Relaxed crystal structures

ZnNi4O8 (Imm2), relaxed in r2SCAN+U:
{"group": "Imm2", "cell": {"a": 5.598, "b": 5.608, "c": 8.349}, "sites": [["Zn", "2a", 0, 0, 0], ["Ni", "4c", 0.2465, 0, 0.389], ["Ni", "4d", 0, 0.2454, 0.635], ["O", "4c", 0.2172, 0, 0.6364], ["O", "4c", 0.2762, 0, 0.1396], ["O", "4d", 0, 0.2221, 0.4156], ["O", "4d", 0, 0.2771, 0.8621]]}

NiO(OH) (Pnma), relaxed in r2SCAN+U:
{"group": "Pnma", "cell": {"a": 10.089, "b": 2.822, "c": 4.357}, "sites": [["Ni", "4c", 0.1377, 0.25, 0.9662], ["O", "4c", 0.8084, 0.25, 0.2903], ["O", "4c", 0.9368, 0.25, 0.7934], ["H", "4c", 0.8961, 0.25, 0.5788]]}
